Relaxed crystal structures

Mg2B2O5 (P-1), relaxed in PBE:
{"group": "P-1", "cell": {"a": 3.164, "b": 6.216, "c": 9.313, "alpha": 104.66, "beta": 90.74, "gamma": 91.83}, "sites": [["Mg", "2i", 0.233, 0.2113, 0.3563], ["Mg", "2i", 0.2653, 0.6284, 0.8976], ["B", "2i", 0.1611, 0.1204, 0.8307], ["B", "2i", 0.2, 0.6815, 0.3561], ["O", "2i", 0.0686, 0.8618, 0.2994], ["O", "2i", 0.2352, 0.3039, 0.9465], ["O", "2i", 0.2419, 0.4767, 0.2583], ["O", "2i", 0.2667, 0.7248, 0.5043], ["O", "2i", 0.2715, 0.9067, 0.8189]]}

Mg2Zr5O12 (P-1), relaxed in PBE:
{"group": "P-1", "cell": {"a": 6.057, "b": 6.287, "c": 6.24, "alpha": 100.21, "beta": 98.73, "gamma": 98.56}, "sites": [["Zr", "1a", 0, 0, 0], ["Mg", "2i", 0.1375, 0.3223, 0.5922], ["Zr", "2i", 0.613, 0.1466, 0.3271], ["Zr", "2i", 0.2969, 0.6059, 0.1341], ["O", "2i", 0.3247, 0.9403, 0.0964], ["O", "2i", 0.078, 0.3208, 0.932], ["O", "2i", 0.9396, 0.1124, 0.3161], ["O", "2i", 0.4484, 0.5968, 0.8318], ["O", "2i", 0.8088, 0.4231, 0.5784], ["O", "2i", 0.5783, 0.8218, 0.4123]]}

Mg2Zr5O12 (P1), relaxed in PBE:
{"group": "P1", "cell": {"a": 6.107, "b": 6.241, "c": 6.162, "alpha": 100.07, "beta": 99.11, "gamma": 99.05}, "sites": [["Mg", "1a", 0, 0, 0], ["Mg", "1a", 0.1353, 0.3021, 0.5832], ["Zr", "1a", 0.8651, 0.6986, 0.3919], ["Zr", "1a", 0.6085, 0.13, 0.2998], ["Zr", "1a", 0.3891, 0.8622, 0.7007], ["Zr", "1a", 0.2837, 0.5927, 0.1151], ["Zr", "1a", 0.7085, 0.384, 0.8539], ["O", "1a", 0.3209, 0.9256, 0.0774], ["O", "1a", 0.6782, 0.0676, 0.9229], ["O", "1a", 0.0748, 0.3175, 0.9147], ["O", "1a", 0.9244, 0.6696, 0.0659], ["O", "1a", 0.9247, 0.061, 0.3258], ["O", "1a", 0.0586, 0.8809, 0.6854], ["O", "1a", 0.4545, 0.589, 0.8245], ["O", "1a", 0.566, 0.4157, 0.1699], ["O", "1a", 0.8108, 0.4234, 0.5588], ["O", "1a", 0.1838, 0.5713, 0.4155], ["O", "1a", 0.5708, 0.8154, 0.4231], ["O", "1a", 0.4257, 0.1725, 0.5777]]}

La2MgZrO6 (P21/c), relaxed in PBE:
{"group": "P2_1/n", "cell": {"a": 5.696, "b": 5.831, "c": 8.148, "beta": 90.32}, "sites": [["La", "4e", 0.9875, 0.0458, 0.2514], ["Mg", "2b", 0.5, 0, 0], ["Zr", "2c", 0, 0.5, 0], ["O", "4e", 0.1016, 0.465, 0.2481], ["O", "4e", 0.7047, 0.2982, 0.0521], ["O", "4e", 0.702, 0.2938, 0.4443]]}

Mg2Zr5O12 (P1), no spin, relaxed in PBE:
{"group": "P1", "cell": {"a": 6.171, "b": 6.174, "c": 6.234, "alpha": 99.28, "beta": 99.54, "gamma": 99.06}, "sites": [["Zr", "1a", 0, 0, 0], ["Mg", "1a", 0.1152, 0.2966, 0.5723], ["Zr", "1a", 0.849, 0.681, 0.3718], ["Mg", "1a", 0.5922, 0.1346, 0.3144], ["Zr", "1a", 0.3765, 0.854, 0.6692], ["Zr", "1a", 0.3068, 0.5974, 0.117], ["Zr", "1a", 0.6782, 0.3744, 0.8309], ["O", "1a", 0.3241, 0.9274, 0.0645], ["O", "1a", 0.6809, 0.0463, 0.8664], ["O", "1a", 0.0895, 0.3102, 0.9251], ["O", "1a", 0.9141, 0.6614, 0.0449], ["O", "1a", 0.9231, 0.0517, 0.3071], ["O", "1a", 0.0427, 0.8694, 0.6719], ["O", "1a", 0.4387, 0.5837, 0.8125], ["O", "1a", 0.5735, 0.4127, 0.1605], ["O", "1a", 0.811, 0.4192, 0.5616], ["O", "1a", 0.1721, 0.5719, 0.4001], ["O", "1a", 0.5603, 0.8046, 0.4078], ["O", "1a", 0.401, 0.1718, 0.578]]}

Mg2Hf3Ta2O13 (P1), relaxed in PBE:
{"group": "P1", "cell": {"a": 6.262, "b": 6.085, "c": 6.225, "alpha": 100, "beta": 101.1, "gamma": 100.03}, "sites": [["Mg", "1a", 0.99, 0.99, 0.99], ["Mg", "1a", 0.1285, 0.2372, 0.5779], ["Ta", "1a", 0.5512, 0.0751, 0.2741], ["Ta", "1a", 0.1978, 0.5236, 0.1205], ["Hf", "1a", 0.8663, 0.7088, 0.4531], ["Hf", "1a", 0.413, 0.8119, 0.6848], ["Hf", "1a", 0.673, 0.3957, 0.8102], ["O", "1a", 0.2432, 0.8511, 0.118], ["O", "1a", -0.0129, 0.3004, 0.851], ["O", "1a", 0.8735, 0.0164, 0.3168], ["O", "1a", 0.3175, 0.2722, 0.1916], ["O", "1a", 0.1664, 0.5529, 0.4563], ["O", "1a", 0.4357, 0.1226, 0.568], ["O", "1a", 0.591, 0.0948, 0.9721], ["O", "1a", 0.8755, 0.5577, 0.1277], ["O", "1a", 0.1163, 0.9195, 0.6983], ["O", "1a", 0.3893, 0.5283, 0.8722], ["O", "1a", 0.7289, 0.3741, 0.4742], ["O", "1a", 0.5321, 0.7592, 0.3705], ["O", "1a", 0.74, 0.7354, 0.7624]]}

Mg2Hf3Ta2O13 (P1), no spin, relaxed in PBE:
{"group": "P1", "cell": {"a": 6.273, "b": 6.199, "c": 6.112, "alpha": 100.67, "beta": 99.91, "gamma": 100.93}, "sites": [["Ta", "1a", 0.99, 0.99, 0.99], ["Ta", "1a", 0.1343, 0.3069, 0.622], ["Mg", "1a", 0.5419, 0.119, 0.2897], ["Mg", "1a", 0.2961, 0.5908, 0.162], ["Hf", "1a", 0.824, 0.6578, 0.4366], ["Hf", "1a", 0.4469, 0.8434, 0.7144], ["Hf", "1a", 0.6904, 0.4054, 0.8912], ["O", "1a", 0.2785, 0.9159, 0], ["O", "1a", 0.0423, 0.3439, 0.9445], ["O", "1a", 1.1116, 0.1716, 0.3015], ["O", "1a", 0.5696, 0.4199, 0.1945], ["O", "1a", 0.1596, 0.6071, 0.4908], ["O", "1a", 0.4196, 0.1697, 0.6562], ["O", "1a", 0.692, 0.0772, 0.9821], ["O", "1a", 0.9061, 0.7315, 0.1433], ["O", "1a", 0.0029, 0.9926, 0.6531], ["O", "1a", 0.3885, 0.5437, 0.8386], ["O", "1a", 0.8137, 0.3392, 0.5485], ["O", "1a", 0.5469, 0.8298, 0.4007], ["O", "1a", 0.7432, 0.7083, 0.7559]]}

Mg2Hf2Zr3O12 (P1), relaxed in PBE:
{"group": "P1", "cell": {"a": 6.099, "b": 6.235, "c": 6.148, "alpha": 100.05, "beta": 99.02, "gamma": 99.08}, "sites": [["Mg", "1a", 0, 0, 0], ["Mg", "1a", 0.1347, 0.3018, 0.5838], ["Zr", "1a", 0.866, 0.7, 0.3939], ["Zr", "1a", 0.6067, 0.1296, 0.2998], ["Hf", "1a", 0.3894, 0.8614, 0.7004], ["Hf", "1a", 0.2838, 0.5917, 0.1152], ["Zr", "1a", 0.708, 0.3835, 0.8544], ["O", "1a", 0.3207, 0.9239, 0.0775], ["O", "1a", 0.6771, 0.0662, 0.9218], ["O", "1a", 0.0741, 0.3176, 0.9155], ["O", "1a", 0.9255, 0.6685, 0.0673], ["O", "1a", 0.9234, 0.0609, 0.3258], ["O", "1a", 0.059, 0.8811, 0.6862], ["O", "1a", 0.4541, 0.5895, 0.8262], ["O", "1a", 0.5613, 0.4147, 0.1697], ["O", "1a", 0.8093, 0.4233, 0.5586], ["O", "1a", 0.1854, 0.5724, 0.4172], ["O", "1a", 0.5704, 0.815, 0.4258], ["O", "1a", 0.424, 0.1708, 0.5785]]}

Mg2Hf3Zr2O12 (P-1), relaxed in PBE:
{"group": "P-1", "cell": {"a": 6.035, "b": 6.25, "c": 6.267, "alpha": 100.09, "beta": 98.82, "gamma": 98.43}, "sites": [["Hf", "1a", 0, 0, 0], ["Mg", "2i", 0.1342, 0.3194, 0.5898], ["Hf", "2i", 0.6106, 0.1483, 0.3308], ["Zr", "2i", 0.2968, 0.6067, 0.1334], ["O", "2i", 0.3252, 0.9453, 0.1044], ["O", "2i", 0.077, 0.3203, 0.9334], ["O", "2i", 0.9365, 0.1121, 0.3123], ["O", "2i", 0.4475, 0.5989, 0.8331], ["O", "2i", 0.8075, 0.4224, 0.5787], ["O", "2i", 0.5805, 0.8221, 0.4133]]}

Mg2Hf3Ta2O13 (C2/m), relaxed in PBE:
{"group": "C2/m", "cell": {"a": 10.87, "b": 3.984, "c": 13.033, "beta": 106.48}, "sites": [["Hf", "2a", 0, 0, 0], ["Mg", "4i", 0.3174, 0, 0.0822], ["Ta", "4i", 0.2348, 0, 0.2971], ["Hf", "4i", 0.5458, 0, 0.3901], ["O", "2b", 0, 0.5, 0], ["O", "4i", 0.8385, 0, 0.0558], ["O", "4i", 0.1401, 0, 0.156], ["O", "4i", 0.3912, 0, 0.2528], ["O", "4i", 0.7088, 0, 0.3209], ["O", "4i", 0.0901, 0, 0.3752], ["O", "4i", 0.3811, 0, 0.4458]]}
